Relaxed structures: In0.5Ga0.5As/Al0.125Ga0.875As0.625Sb0.375 on InP(001)

Each layer is strained to the substrate's lattice, and an alloy is one quasirandom cell.

Bulk Al0.125Ga0.875As0.625Sb0.375, strained in its (001) plane (2 Al, 10 As, 14 Ga and 6 Sb atoms), relaxed in r2SCAN+rVV10:
32
Lattice="8.3226 0 0 0 8.3226 0 0 0 11.5429" pbc="T T T"
Ga 8.305 0.101 0.798
Ga 8.303 4.063 0.799
Ga 4.172 0.003 0.903
Ga 4.173 4.158 0.903
As 2.044 0.027 2.216
As 6.273 0.029 2.212
As 2.045 4.137 2.218
As 6.272 4.135 2.218
Ga 6.34 6.249 3.516
Ga 2.072 2.079 3.64
Ga 6.252 2.076 3.6
Ga 1.973 6.246 3.564
As 4.196 2.08 4.986
As 8.292 2.079 4.996
Sb 4.188 6.245 5.007
As 8.284 6.243 5
Ga 8.237 0.006 6.365
Al 8.222 4.154 6.359
Ga 4.26 0.114 6.46
Al 4.274 4.036 6.469
Sb 2.057 0.039 7.886
As 6.28 0.034 7.876
Sb 2.052 4.121 7.883
As 6.284 4.125 7.886
Ga 6.25 6.245 9.224
Ga 6.343 2.076 9.333
Ga 2.087 6.24 9.376
Ga 1.963 2.082 9.496
Sb 4.185 2.079 10.876
As 8.28 2.081 10.882
Sb 4.199 6.243 10.873
Sb 8.294 6.244 10.865

A superlattice of the two layers (2 Al, 41 As, 34 Ga, 12 In and 7 Sb atoms), relaxed in r2SCAN:
96
Lattice="8.3226 0 0 0 8.3226 0 0 0 34.8639" pbc="T T T"
Ga 4.169 4.097 0.643
Ga 8.308 4.169 0.581
In 8.307 8.312 0.646
Ga 4.174 0.063 0.669
As 2.065 4.146 1.951
As 6.249 4.223 2.017
As 2.183 0.023 2.083
As 6.137 8.25 2.149
Ga 6.196 6.196 3.532
In 2.104 2.129 3.618
In 6.222 2.118 3.611
In 2.116 6.203 3.574
As 8.202 6.239 4.966
As 0 2.077 5.145
As 4.275 6.134 5.091
As 4.166 2.194 5.231
Ga 4.205 4.207 6.633
In 8.284 4.213 6.631
In 4.199 8.285 6.63
In 8.275 8.265 6.637
As 2.189 4.274 8.047
As 6.137 4.171 8.164
As 2.079 8.212 8.163
As 6.234 0.005 8.28
In 2.116 2.118 9.571
Ga 6.201 2.124 9.592
Ga 2.123 6.204 9.565
Ga 6.208 6.213 9.578
As 0.001 6.136 10.88
As 8.215 2.198 10.99
As 4.168 6.239 10.997
As 4.266 2.083 11.111
Ga 4.197 4.202 12.426
Ga 8.281 4.207 12.407
Ga 4.207 8.281 12.43
In 8.285 8.291 12.39
As 2.076 4.174 13.716
As 2.175 8.32 13.794
As 6.24 4.282 13.858
As 6.156 8.208 13.935
In 2.114 2.108 15.322
In 6.212 2.103 15.349
In 2.092 6.224 15.347
Ga 6.226 6.225 15.403
As 8.245 6.241 16.846
As 0.011 2.085 16.875
As 4.234 6.225 16.881
As 4.151 2.097 16.96
Ga 8.315 0.011 18.217
Ga 8.315 4.155 18.228
Ga 4.167 4.18 18.292
Ga 4.165 8.305 18.264
As 6.26 0.011 19.604
As 2.056 4.172 19.639
As 6.264 4.153 19.622
As 2.059 8.314 19.624
Ga 6.316 6.25 20.943
Ga 2.07 2.077 21.029
Ga 6.252 2.075 20.993
Ga 1.988 6.247 21.012
As 4.195 2.08 22.397
As 8.292 2.077 22.403
As 8.278 6.244 22.42
Sb 4.188 6.244 22.466
Ga 8.241 0.008 23.79
Al 8.225 4.151 23.784
Ga 4.262 0.123 23.896
Al 4.274 4.025 23.906
Sb 2.055 0.042 25.328
As 6.286 0.036 25.308
Sb 2.051 4.115 25.328
As 6.288 4.12 25.32
Ga 6.252 6.246 26.663
Ga 6.347 2.072 26.772
Ga 2.084 6.241 26.826
Ga 1.958 2.078 26.951
Sb 4.192 2.068 28.322
As 8.272 2.076 28.339
Sb 4.205 6.249 28.324
Sb 8.289 6.244 28.326
Ga 8.296 0.103 29.816
Ga 8.296 4.055 29.807
Ga 4.183 0.006 29.92
Ga 4.183 4.151 29.883
As 2.043 0.036 31.228
As 2.062 4.118 31.195
As 6.258 4.123 31.235
As 6.277 0.032 31.267
Ga 1.979 6.223 32.527
Ga 6.34 6.225 32.555
Ga 2.088 2.092 32.67
Ga 6.234 2.093 32.674
As 8.312 2.159 34.021
As 0.005 6.161 33.984
Sb 4.153 6.247 34.005
As 4.173 2.076 34.086
